Relaxed structures from a DFT study of interstitial H at the 1/2⟨110⟩ 60° dislocation in Al (Fm-3m)

They can include metastable forms and reference structures, such as a clean host or a free molecule. Learned potentials proposed many of the starting structures, and made any amorphous part.

The defect in the dipole's cell (Al630H), relaxed in PBEsol with the first 423 atoms held:
631
Lattice="43.3893 0 -0.7098 1.2841 27.7781 0.7352 0 0 8.5178" pbc="T T T"
Al 42.283 10.453 -0.291
Al 39.009 12.646 -0.262
Al 24.313 5.518 -0.17
Al 40.767 8.048 -0.192
Al 37.442 10.248 -0.186
Al 34.174 12.468 -0.155
Al 36.067 0.99 -0.058
Al 32.639 3.179 -0.118
Al 37.671 3.33 -0.068
Al 29.294 5.449 -0.14
Al 34.268 5.519 -0.109
Al 39.254 5.678 -0.104
Al 26.018 7.792 -0.125
Al 30.944 7.769 -0.119
Al 21.109 7.94 -0.125
Al 35.867 7.873 -0.133
Al 27.684 10.086 -0.096
Al 32.569 10.109 -0.125
Al 22.811 10.21 -0.08
Al 41.154 1.187 -0.003
Al 42.734 3.523 -0.03
Al 2.209 8.272 0.344
Al 3.698 10.674 0.251
Al 0.896 5.864 0.652
Al 35.736 26.431 0.666
Al 2.873 1.386 0.794
Al 4.491 3.717 0.83
Al 37.713 21.954 0.808
Al 39.265 24.295 0.781
Al 44.328 24.488 0.819
Al 40.845 26.63 0.753
Al 41.233 19.77 0.943
Al 42.745 22.14 0.854
Al 8.019 1.49 0.991
Al 42.991 15.171 1.014
Al 39.718 17.365 1.043
Al 13.153 1.408 1.09
Al 9.747 3.768 1.118
Al 6.125 5.994 1.135
Al 41.42 12.756 1.096
Al 38.171 14.949 1.142
Al 14.944 3.61 1.175
Al 21.814 5.596 1.242
Al 43.195 8.152 1.166
Al 39.868 10.345 1.187
Al 36.594 12.546 1.214
Al 33.527 0.907 1.316
Al 30.129 3.143 1.265
Al 35.153 3.246 1.332
Al 26.805 5.466 1.262
Al 31.78 5.468 1.298
Al 36.758 5.592 1.316
Al 16.768 5.804 1.251
Al 41.759 5.77 1.322
Al 11.492 6.012 1.274
Al 28.48 7.762 1.299
Al 33.406 7.808 1.298
Al 23.559 7.853 1.292
Al 18.676 8.045 1.302
Al 38.322 7.954 1.264
Al 13.914 8.303 1.338
Al 30.127 10.079 1.312
Al 35.008 10.167 1.269
Al 38.609 1.086 1.392
Al 40.196 3.424 1.367
Al 9.278 8.399 1.398
Al 20.391 10.314 1.353
Al 15.6 10.571 1.396
Al 17.28 12.84 1.433
Al 10.841 10.766 1.463
Al 12.485 13.056 1.479
Al 14.131 15.335 1.505
Al 9.285 15.421 1.545
Al 2.543 26.828 1.519
Al 4.59 8.361 1.597
Al 6.091 10.733 1.584
Al 7.673 13.087 1.55
Al 4.438 15.35 1.617
Al 1.169 17.57 1.647
Al 6.042 17.709 1.586
Al 10.927 17.733 1.557
Al 2.744 19.945 1.594
Al 12.593 20.028 1.586
Al 7.667 20.05 1.58
Al 4.342 22.299 1.57
Al 9.317 22.37 1.6
Al 5.97 24.639 1.578
Al 7.621 26.969 1.622
Al 2.851 12.971 1.67
Al 10.992 24.67 1.651
Al 12.698 26.944 1.728
Al 1.298 10.569 1.763
Al 1.9 3.621 2.147
Al 38.295 26.529 2.14
Al 0.314 1.288 2.159
Al 3.465 5.945 2.217
Al 36.709 24.197 2.152
Al 41.802 24.394 2.223
Al 43.389 26.731 2.198
Al 5.437 1.463 2.298
Al 43.678 19.864 2.326
Al 40.24 22.048 2.268
Al 7.12 3.751 2.441
Al 43.83 12.869 2.449
Al 42.132 17.473 2.403
Al 38.805 19.665 2.425
Al 10.59 1.477 2.476
Al 42.283 10.453 2.548
Al 40.58 15.061 2.495
Al 37.313 17.248 2.538
Al 17.508 3.488 2.596
Al 12.357 3.721 2.583
Al 40.767 8.048 2.648
Al 39.009 12.646 2.577
Al 35.76 14.847 2.631
Al 32.639 3.179 2.722
Al 29.294 5.449 2.7
Al 24.312 5.518 2.669
Al 34.268 5.519 2.73
Al 19.304 5.694 2.663
Al 39.254 5.678 2.736
Al 14.176 5.92 2.684
Al 8.78 6.023 2.666
Al 26.018 7.792 2.714
Al 30.943 7.769 2.72
Al 21.109 7.94 2.714
Al 35.867 7.873 2.706
Al 16.274 8.166 2.736
Al 27.684 10.086 2.743
Al 32.569 10.109 2.714
Al 37.442 10.248 2.653
Al 34.174 12.468 2.684
Al 36.067 0.99 2.781
Al 41.154 1.187 2.837
Al 37.671 3.33 2.771
Al 42.734 3.523 2.809
Al 11.592 8.408 2.785
Al 22.811 10.21 2.76
Al 17.988 10.436 2.791
Al 13.221 10.698 2.846
Al 6.946 8.365 2.88
Al 8.466 10.761 2.934
Al 14.886 12.964 2.875
Al 10.078 13.096 2.929
Al 11.711 15.399 2.942
Al 5.264 13.044 3.023
Al 6.861 15.402 2.995
Al 3.602 17.651 3.031
Al 8.484 17.739 2.988
Al 13.367 17.689 2.969
Al 5.204 20.01 3.003
Al 10.131 20.057 3.002
Al 1.852 22.226 2.984
Al 6.83 22.35 3.002
Al 11.806 22.353 3.037
Al 3.457 24.572 2.968
Al 8.481 24.676 3.034
Al 5.082 26.911 2.983
Al 3.698 10.674 3.091
Al 2.017 15.271 3.087
Al 13.506 24.626 3.097
Al 10.161 26.978 3.105
Al 2.209 8.272 3.184
Al 15.237 26.868 3.173
Al 0.896 5.864 3.491
Al 35.736 26.431 3.505
Al 2.873 1.386 3.633
Al 37.713 21.954 3.647
Al 39.265 24.295 3.62
Al 40.845 26.63 3.592
Al 4.491 3.717 3.669
Al 42.745 22.14 3.694
Al 44.328 24.488 3.658
Al 8.019 1.49 3.83
Al 41.233 19.77 3.782
Al 13.153 1.408 3.929
Al 41.42 12.756 3.935
Al 42.991 15.171 3.853
Al 39.718 17.365 3.882
Al 14.944 3.61 4.014
Al 9.747 3.768 3.958
Al 6.125 5.994 3.974
Al 43.195 8.152 4.005
Al 39.868 10.345 4.027
Al 38.171 14.949 3.981
Al 30.129 3.143 4.105
Al 26.805 5.466 4.102
Al 31.78 5.468 4.137
Al 21.814 5.596 4.082
Al 16.768 5.804 4.09
Al 11.492 6.012 4.114
Al 28.48 7.762 4.138
Al 33.406 7.808 4.137
Al 23.559 7.853 4.131
Al 18.676 8.045 4.142
Al 38.322 7.954 4.104
Al 35.008 10.167 4.108
Al 36.594 12.546 4.053
Al 33.527 0.907 4.155
Al 38.609 1.086 4.231
Al 35.153 3.246 4.171
Al 40.196 3.424 4.206
Al 36.758 5.592 4.155
Al 41.759 5.77 4.161
Al 13.914 8.303 4.177
Al 9.278 8.399 4.238
Al 30.127 10.079 4.152
Al 20.391 10.314 4.192
Al 15.6 10.571 4.235
Al 10.841 10.766 4.302
Al 17.28 12.84 4.272
Al 12.485 13.056 4.318
Al 14.131 15.335 4.344
Al 4.59 8.361 4.436
Al 6.091 10.733 4.423
Al 7.673 13.087 4.389
Al 9.285 15.421 4.384
Al 6.042 17.709 4.425
Al 10.927 17.733 4.397
Al 2.744 19.945 4.433
Al 12.593 20.028 4.425
Al 7.667 20.05 4.419
Al 4.342 22.299 4.409
Al 9.317 22.37 4.44
Al 5.97 24.639 4.417
Al 2.543 26.828 4.358
Al 2.851 12.971 4.509
Al 4.438 15.35 4.456
Al 1.169 17.57 4.487
Al 10.992 24.67 4.49
Al 7.621 26.969 4.461
Al 1.298 10.569 4.602
Al 12.698 26.944 4.567
Al 0.314 1.288 4.998
Al 1.9 3.621 4.986
Al 36.709 24.197 4.991
Al 38.295 26.529 4.98
Al 43.389 26.731 5.037
Al 5.437 1.463 5.137
Al 3.465 5.945 5.056
Al 40.24 22.048 5.107
Al 41.802 24.394 5.062
Al 42.132 17.473 5.243
Al 43.678 19.864 5.165
Al 10.59 1.477 5.316
Al 7.12 3.751 5.281
Al 43.83 12.869 5.289
Al 40.58 15.061 5.334
Al 38.805 19.665 5.265
Al 17.508 3.488 5.436
Al 12.357 3.721 5.422
Al 42.283 10.453 5.387
Al 39.009 12.646 5.417
Al 37.313 17.248 5.377
Al 29.294 5.449 5.539
Al 24.312 5.518 5.508
Al 19.304 5.694 5.502
Al 14.176 5.92 5.523
Al 8.78 6.023 5.506
Al 35.867 7.873 5.545
Al 40.767 8.048 5.487
Al 37.442 10.248 5.493
Al 34.174 12.468 5.523
Al 35.76 14.847 5.471
Al 36.067 0.99 5.62
Al 32.639 3.179 5.561
Al 37.671 3.33 5.61
Al 42.734 3.523 5.648
Al 34.268 5.519 5.57
Al 39.254 5.678 5.575
Al 26.018 7.792 5.553
Al 30.944 7.769 5.56
Al 21.109 7.94 5.553
Al 16.274 8.166 5.576
Al 11.592 8.408 5.624
Al 27.684 10.086 5.582
Al 32.569 10.109 5.554
Al 22.811 10.21 5.599
Al 17.988 10.436 5.63
Al 41.154 1.187 5.676
Al 6.946 8.365 5.72
Al 13.221 10.698 5.685
Al 14.886 12.964 5.714
Al 8.466 10.761 5.773
Al 10.078 13.096 5.768
Al 6.861 15.402 5.835
Al 11.711 15.399 5.781
Al 8.484 17.739 5.827
Al 13.367 17.689 5.809
Al 5.204 20.01 5.842
Al 10.131 20.057 5.841
Al 1.852 22.226 5.823
Al 6.83 22.35 5.841
Al 3.457 24.572 5.807
Al 5.082 26.911 5.823
Al 3.698 10.674 5.93
Al 5.264 13.044 5.863
Al 2.017 15.271 5.926
Al 3.602 17.651 5.871
Al 11.806 22.353 5.877
Al 13.506 24.626 5.936
Al 8.481 24.676 5.873
Al 10.161 26.978 5.945
Al 2.209 8.272 6.023
Al 15.237 26.868 6.012
Al 0.896 5.864 6.33
Al 35.736 26.431 6.344
Al 40.845 26.63 6.432
Al 2.873 1.386 6.472
Al 4.491 3.717 6.508
Al 37.713 21.954 6.486
Al 42.745 22.14 6.533
Al 39.265 24.295 6.459
Al 44.328 24.488 6.497
Al 41.233 19.77 6.622
Al 8.019 1.49 6.669
Al 42.991 15.171 6.692
Al 39.718 17.365 6.722
Al 13.153 1.408 6.769
Al 9.747 3.768 6.797
Al 6.125 5.994 6.814
Al 43.195 8.152 6.845
Al 41.42 12.756 6.775
Al 38.171 14.949 6.82
Al 30.129 3.143 6.944
Al 14.944 3.61 6.853
Al 26.805 5.466 6.941
Al 21.814 5.596 6.921
Al 16.768 5.804 6.929
Al 38.322 7.954 6.943
Al 35.008 10.167 6.948
Al 39.868 10.345 6.866
Al 36.594 12.546 6.893
Al 33.527 0.907 6.995
Al 35.153 3.246 7.01
Al 40.196 3.424 7.046
Al 31.78 5.468 6.976
Al 36.758 5.592 6.995
Al 41.759 5.77 7
Al 11.493 6.012 6.953
Al 28.48 7.762 6.977
Al 33.406 7.808 6.976
Al 23.559 7.853 6.971
Al 18.676 8.045 6.981
Al 13.914 8.303 7.016
Al 30.127 10.079 6.991
Al 20.391 10.314 7.032
Al 38.609 1.086 7.071
Al 9.278 8.399 7.077
Al 15.6 10.571 7.074
Al 10.841 10.766 7.142
Al 17.28 12.84 7.112
Al 7.673 13.087 7.228
Al 12.485 13.056 7.157
Al 14.131 15.335 7.183
Al 9.285 15.421 7.223
Al 10.927 17.733 7.236
Al 4.342 22.299 7.248
Al 2.543 26.828 7.197
Al 4.59 8.361 7.275
Al 6.091 10.733 7.262
Al 2.851 12.971 7.348
Al 4.438 15.35 7.295
Al 1.169 17.57 7.326
Al 6.042 17.709 7.265
Al 2.744 19.945 7.273
Al 12.593 20.028 7.264
Al 7.667 20.05 7.258
Al 9.317 22.37 7.279
Al 5.97 24.639 7.256
Al 10.992 24.67 7.33
Al 7.621 26.969 7.301
Al 1.298 10.569 7.442
Al 12.698 26.944 7.406
Al 0.314 1.288 7.838
Al 1.9 3.621 7.826
Al 36.709 24.197 7.831
Al 38.295 26.529 7.819
Al 3.465 5.945 7.895
Al 40.24 22.048 7.947
Al 41.802 24.394 7.901
Al 43.389 26.731 7.876
Al 5.437 1.463 7.977
Al 43.678 19.864 8.005
Al 7.12 3.751 8.12
Al 43.83 12.869 8.128
Al 42.132 17.473 8.082
Al 38.805 19.665 8.104
Al 10.59 1.477 8.155
Al 40.58 15.061 8.174
Al 37.313 17.248 8.217
Al 17.508 3.488 8.275
Al 12.357 3.721 8.262
Al 19.304 5.694 8.341
Al 8.78 6.023 8.345
Al 35.76 14.847 8.31
Al 14.176 5.92 8.362
Al 16.274 8.166 8.415
Al 11.592 8.408 8.464
Al 17.988 10.436 8.47
Al 13.221 10.698 8.524
Al 6.946 8.365 8.559
Al 8.466 10.761 8.613
Al 14.886 12.964 8.553
Al 10.078 13.096 8.607
Al 11.711 15.399 8.621
Al 13.367 17.689 8.648
Al 3.457 24.572 8.647
Al 5.264 13.044 8.702
Al 6.861 15.402 8.674
Al 3.602 17.651 8.71
Al 8.484 17.739 8.667
Al 5.204 20.01 8.681
Al 10.131 20.057 8.68
Al 1.852 22.226 8.663
Al 6.83 22.35 8.681
Al 11.806 22.353 8.716
Al 8.481 24.676 8.713
Al 5.082 26.911 8.662
Al 2.017 15.271 8.766
Al 13.506 24.626 8.776
Al 10.161 26.978 8.784
Al 15.237 26.868 8.852
Al 25.912 0.872 -0.264
Al 20.826 1.063 -0.308
Al 30.989 0.85 -0.16
Al 27.618 3.148 -0.189
Al 22.586 3.27 -0.232
Al 29.327 12.396 -0.084
Al 30.939 14.732 -0.088
Al 24.48 12.483 -0.043
Al 26.128 14.757 -0.015
Al 29.332 19.423 0.061
Al 27.092 21.795 0.181
Al 32.495 21.826 0.338
Al 23.644 24.234 0.299
Al 28.857 24.044 0.35
Al 25.458 26.406 0.372
Al 30.59 26.327 0.476
Al 34.122 24.103 0.633
Al 23.376 0.949 1.129
Al 18.272 1.179 1.109
Al 36.404 19.545 1.117
Al 28.447 0.838 1.197
Al 25.106 3.192 1.204
Al 20.053 3.374 1.179
Al 34.914 17.143 1.209
Al 25.243 10.13 1.331
Al 31.752 12.416 1.305
Al 33.348 14.774 1.277
Al 26.902 12.417 1.358
Al 22.07 12.585 1.393
Al 28.535 14.722 1.372
Al 23.724 14.857 1.426
Al 30.144 17.059 1.365
Al 31.666 19.452 1.42
Al 18.94 15.114 1.468
Al 25.39 17.123 1.452
Al 20.626 17.388 1.509
Al 15.799 17.61 1.541
Al 27.022 19.406 1.517
Al 22.343 19.66 1.564
Al 17.502 19.879 1.586
Al 29.82 21.794 1.64
Al 24.4 21.91 1.623
Al 19.283 22.127 1.639
Al 14.295 22.302 1.631
Al 26.246 24.093 1.717
Al 21.083 24.346 1.703
Al 16.025 24.549 1.694
Al 28.018 26.335 1.828
Al 22.888 26.538 1.779
Al 17.781 26.764 1.766
Al 31.49 24.064 1.868
Al 33.17 26.355 2.004
Al 35.151 21.872 2.082
Al 20.825 1.062 2.537
Al 15.714 1.299 2.523
Al 25.912 0.872 2.575
Al 27.618 3.149 2.65
Al 22.586 3.27 2.608
Al 30.987 0.849 2.678
Al 32.52 17.084 2.716
Al 34.025 19.453 2.701
Al 29.327 12.396 2.756
Al 24.48 12.483 2.795
Al 19.672 12.709 2.832
Al 30.939 14.732 2.751
Al 26.128 14.759 2.818
Al 27.77 17.049 2.835
Al 21.332 14.983 2.867
Al 16.542 15.235 2.908
Al 23.013 17.256 2.905
Al 18.219 17.506 2.947
Al 29.333 19.419 2.904
Al 24.706 19.524 2.966
Al 19.935 19.775 2.998
Al 15.052 19.966 3.008
Al 27.081 21.798 3.036
Al 21.799 22.024 3.04
Al 16.79 22.223 3.059
Al 23.644 24.232 3.115
Al 18.549 24.451 3.122
Al 32.507 21.823 3.169
Al 28.856 24.038 3.19
Al 25.459 26.402 3.217
Al 20.333 26.65 3.193
Al 30.587 26.324 3.314
Al 34.127 24.103 3.47
Al 18.272 1.179 3.948
Al 28.446 0.839 4.035
Al 23.375 0.947 3.969
Al 25.105 3.192 4.043
Al 20.053 3.375 4.019
Al 34.914 17.143 4.049
Al 36.404 19.545 3.956
Al 31.752 12.417 4.145
Al 33.348 14.774 4.117
Al 25.244 10.13 4.17
Al 26.901 12.417 4.197
Al 22.068 12.583 4.232
Al 28.534 14.719 4.21
Al 30.145 17.057 4.205
Al 23.723 14.853 4.263
Al 18.94 15.115 4.308
Al 25.391 17.102 4.288
Al 20.623 17.387 4.347
Al 31.669 19.449 4.255
Al 15.799 17.61 4.38
Al 27.023 19.4 4.359
Al 22.346 19.666 4.405
Al 17.503 19.88 4.426
Al 24.331 21.91 4.397
Al 29.89 21.799 4.469
Al 19.295 22.128 4.479
Al 14.295 22.302 4.47
Al 21.097 24.336 4.544
Al 16.024 24.55 4.533
Al 26.25 24.066 4.563
Al 22.894 26.524 4.62
Al 17.782 26.764 4.606
Al 31.513 24.075 4.704
Al 28.014 26.331 4.666
Al 33.178 26.36 4.842
Al 35.15 21.873 4.923
Al 25.912 0.87 5.414
Al 20.826 1.062 5.373
Al 15.714 1.298 5.362
Al 22.585 3.271 5.446
Al 30.992 0.854 5.518
Al 27.618 3.147 5.489
Al 34.022 19.457 5.541
Al 29.327 12.396 5.595
Al 24.479 12.485 5.634
Al 30.939 14.732 5.591
Al 32.52 17.084 5.556
Al 19.67 12.707 5.671
Al 26.128 14.756 5.66
Al 21.328 14.975 5.706
Al 16.542 15.236 5.746
Al 27.772 17.047 5.676
Al 23.002 17.229 5.743
Al 29.34 19.426 5.739
Al 18.221 17.509 5.787
Al 24.686 19.441 5.795
Al 19.947 19.781 5.837
Al 15.05 19.966 5.847
H 25.288 21.308 5.878
Al 27.315 21.813 5.867
Al 21.837 22.023 5.892
Al 16.789 22.224 5.897
Al 32.497 21.825 6.014
Al 28.921 24.078 6.033
Al 23.668 24.205 5.962
Al 18.554 24.449 5.961
Al 20.336 26.647 6.032
Al 25.459 26.4 6.052
Al 30.606 26.341 6.154
Al 34.121 24.102 6.311
Al 23.375 0.949 6.806
Al 18.272 1.18 6.786
Al 36.403 19.546 6.796
Al 28.447 0.84 6.877
Al 25.105 3.193 6.882
Al 20.053 3.374 6.857
Al 34.914 17.144 6.888
Al 25.244 10.13 7.009
Al 26.901 12.417 7.037
Al 31.751 12.417 6.984
Al 33.348 14.774 6.956
Al 30.146 17.057 7.044
Al 22.069 12.583 7.071
Al 28.534 14.72 7.051
Al 23.723 14.85 7.106
Al 18.94 15.115 7.147
Al 25.39 17.095 7.136
Al 31.667 19.45 7.097
Al 20.624 17.388 7.189
Al 15.799 17.61 7.219
Al 27.021 19.399 7.185
Al 22.351 19.665 7.241
Al 17.502 19.879 7.263
Al 29.877 21.802 7.331
Al 19.295 22.128 7.316
Al 14.295 22.302 7.31
Al 24.335 21.93 7.372
Al 26.254 24.075 7.388
Al 21.096 24.338 7.383
Al 16.024 24.55 7.372
Al 17.782 26.764 7.445
Al 31.506 24.076 7.55
Al 28.019 26.336 7.506
Al 22.893 26.527 7.455
Al 33.177 26.36 7.683
Al 35.147 21.873 7.761
Al 15.714 1.299 8.201
Al 32.521 17.085 8.395
Al 34.022 19.457 8.381
Al 19.672 12.71 8.51
Al 21.332 14.983 8.546
Al 27.77 17.05 8.515
Al 16.541 15.235 8.585
Al 23.013 17.257 8.582
Al 18.219 17.506 8.626
Al 24.708 19.526 8.634
Al 19.935 19.775 8.675
Al 15.052 19.966 8.686
Al 21.798 22.024 8.743
Al 16.79 22.224 8.735
Al 18.55 24.451 8.799
Al 20.332 26.651 8.87
